Relaxed structures: Pmn21 Ag3AsS4(010) on I41/a CaZnF4(112)

1 cell of Ag3AsS4(010) on 1 of CaZnF4(112), with [001] along [11-1]; the film is strained by +0.6% and −4.1% in the plane and +2.1% along its normal. The learned potential PET-MAD placed the film on the substrate, for up to three pairs of terminations. DFT then relaxed up to 6 Å on each side of the interface, with the rest of the substrate held and the rest of the film rigid, and the same atoms of each slab alone.

The interface (24 Ag, 8 As, 12 Ca, 48 F, 32 S and 12 Zn atoms), relaxed in r2SCAN+rVV10:
136
Lattice="6.5987 0 0 0 7.4097 0 0 0 60.48" pbc="T T F"
F 4.355 2.463 7.352
F 4.391 5.483 7.805
F 0.602 4.019 8.111
F 0.541 7.206 8.124
Ca 6.094 1.92 8.529
Ca 3.011 3.796 8.469
Zn 6.122 5.577 8.54
F 1.878 1.848 8.826
Zn 2.54 0.089 9.015
F 4.433 0.435 9.37
F 2.299 5.695 9.52
F 4.916 3.531 9.773
F 6.228 5.888 10.48
F 6.477 1.526 10.787
F 2.41 3.479 10.962
F 2.487 0.287 11.226
Ca 4.901 0.019 11.61
Zn 1.511 1.948 11.67
Zn 4.795 3.728 11.672
Ca 1.563 5.532 11.68
F 3.909 5.397 12.04
F 0.015 3.922 12.412
F 4.279 2.055 12.479
F 0.27 7.131 12.822
F 1.666 2.131 13.573
F 1.917 5.279 13.943
F 4.328 7.186 13.939
F 4.64 3.929 14.4
Zn 0.358 0 14.73
Ca 3.658 1.852 14.73
Ca 0.358 3.705 14.73
Zn 3.658 5.557 14.73
F 5.975 1.629 15.061
F 2.099 0.278 15.518
F 6.287 5.781 15.521
F 2.35 3.426 15.888
F 3.746 5.835 16.639
F 3.997 1.574 17.009
F 6.408 3.481 17.005
F 0.122 0.224 17.466
Ca 2.438 0 17.796
Zn 5.738 1.852 17.796
Zn 2.438 3.705 17.796
Ca 5.738 5.557 17.796
F 1.456 5.333 18.126
F 1.769 2.076 18.587
F 4.179 3.983 18.583
F 4.43 7.131 18.953
F 5.826 2.131 19.704
F 6.069 5.248 20.059
F 1.915 7.178 20.09
F 2.213 3.938 20.56
Zn 4.44 0.019 20.844
Zn 1.198 5.546 20.823
Ca 1.216 1.852 20.868
Ca 4.529 3.699 20.888
F 3.527 1.669 21.135
F 6.186 0.297 21.617
F 3.895 5.796 21.721
F 6.511 3.39 22.047
F 1.247 5.841 22.715
F 1.631 1.401 23.085
F 4.088 3.459 23.257
Ca 6.499 0.028 23.836
F 4.148 0.325 23.79
Ca 3.176 5.614 23.91
Zn 6.511 3.701 23.965
Zn 3.126 2.021 24.145
F 5.607 5.367 24.351
F 1.801 3.78 24.494
F 6.165 2.033 24.85
F 1.607 6.928 25.177
S 3.389 1.768 26.53
S 3.441 5.395 26.772
Ag 1.001 1.481 27.024
Ag 1.009 5.498 27.145
As 4.064 3.553 27.687
S 6.247 3.504 27.751
Ag 3.805 7.378 28.291
S 6.379 7.247 28.511
S 3.053 3.426 29.642
Ag 0.444 3.521 30.129
As 0.695 7.219 30.493
S 2.877 7.17 30.579
Ag 4.153 1.92 31.3
Ag 4.152 4.988 31.273
S 0.004 1.55 31.621
S 0.008 5.477 31.626
S 3.306 1.772 33.725
S 3.304 5.254 33.724
Ag 0.85 1.401 34.046
Ag 0.857 5.628 34.051
As 3.991 3.514 34.865
S 6.174 3.514 34.886
Ag 3.761 7.218 35.228
S 6.33 7.218 35.622
S 3.033 3.515 36.84
Ag 0.464 3.516 37.233
As 0.691 7.218 37.596
S 2.874 7.218 37.575
Ag 4.152 1.921 38.411
Ag 4.153 5.107 38.415
S 0.004 1.55 38.734
S 0.008 5.477 38.739
S 3.306 1.772 40.838
S 3.304 5.254 40.837
Ag 0.85 1.401 41.159
Ag 0.857 5.628 41.164
As 3.991 3.514 41.978
S 6.174 3.514 41.999
Ag 3.761 7.218 42.341
S 6.33 7.218 42.735
S 3.033 3.515 43.953
Ag 0.464 3.516 44.346
As 0.691 7.218 44.709
S 2.874 7.218 44.688
Ag 4.152 1.921 45.524
Ag 4.153 5.107 45.528
S 0.004 1.55 45.847
S 0.008 5.477 45.852
S 3.306 1.772 47.951
S 3.304 5.254 47.95
Ag 0.85 1.401 48.272
Ag 0.857 5.628 48.277
As 3.998 3.513 49.05
S 6.183 3.513 49.089
Ag 3.778 7.217 49.566
S 6.396 7.219 49.919
S 2.98 3.514 50.997
Ag 0.368 3.519 51.49
As 0.731 7.222 51.937
S 2.921 7.216 51.965
Ag 4.468 1.881 52.09
Ag 4.47 5.144 52.095
S 0.067 1.554 53.073
S 0.069 5.482 53.077

The strained slab of Pmn21 Ag3AsS4(010) alone (24 Ag, 8 As and 32 S atoms), relaxed in r2SCAN+rVV10:
64
Lattice="6.5987 0 0 0 7.4097 0 0 0 40.32" pbc="T T F"
S 3.406 1.791 6.877
S 3.408 5.311 6.879
Ag 1.195 1.48 7.848
Ag 1.194 5.61 7.849
S 6.245 3.546 8.01
As 4.046 3.55 7.999
Ag 3.676 7.257 8.476
S 6.297 7.252 8.957
S 3.09 3.551 10.008
Ag 0.464 3.551 10.409
As 0.723 7.253 10.901
S 2.912 7.254 10.882
Ag 4.171 2.007 11.661
Ag 4.176 5.092 11.661
S 0.038 1.585 12.004
S 0.041 5.513 12.009
S 3.339 1.808 14.108
S 3.338 5.29 14.107
Ag 0.883 1.437 14.429
Ag 0.89 5.664 14.434
As 4.024 3.55 15.248
S 6.207 3.55 15.269
Ag 3.795 7.254 15.611
S 6.364 7.254 16.005
S 3.066 3.551 17.223
Ag 0.497 3.552 17.616
As 0.725 7.254 17.979
S 2.908 7.254 17.958
Ag 4.186 1.957 18.794
Ag 4.186 5.143 18.798
S 0.038 1.585 19.117
S 0.041 5.513 19.122
S 3.339 1.808 21.221
S 3.338 5.29 21.22
Ag 0.883 1.437 21.542
Ag 0.89 5.664 21.547
As 4.024 3.55 22.361
S 6.207 3.55 22.382
Ag 3.795 7.254 22.724
S 6.364 7.254 23.118
S 3.066 3.551 24.336
Ag 0.497 3.552 24.729
As 0.725 7.254 25.092
S 2.908 7.254 25.071
Ag 4.186 1.957 25.907
Ag 4.186 5.143 25.911
S 0.038 1.585 26.23
S 0.041 5.513 26.235
S 3.339 1.808 28.334
S 3.338 5.29 28.333
Ag 0.883 1.437 28.655
Ag 0.89 5.664 28.66
As 4.031 3.549 29.433
S 6.217 3.549 29.472
Ag 3.812 7.253 29.949
S 6.43 7.255 30.302
S 3.014 3.55 31.38
Ag 0.402 3.555 31.873
As 0.765 7.258 32.32
S 2.954 7.252 32.348
Ag 4.501 1.917 32.473
Ag 4.504 5.18 32.478
S 0.1 1.59 33.456
S 0.103 5.518 33.46
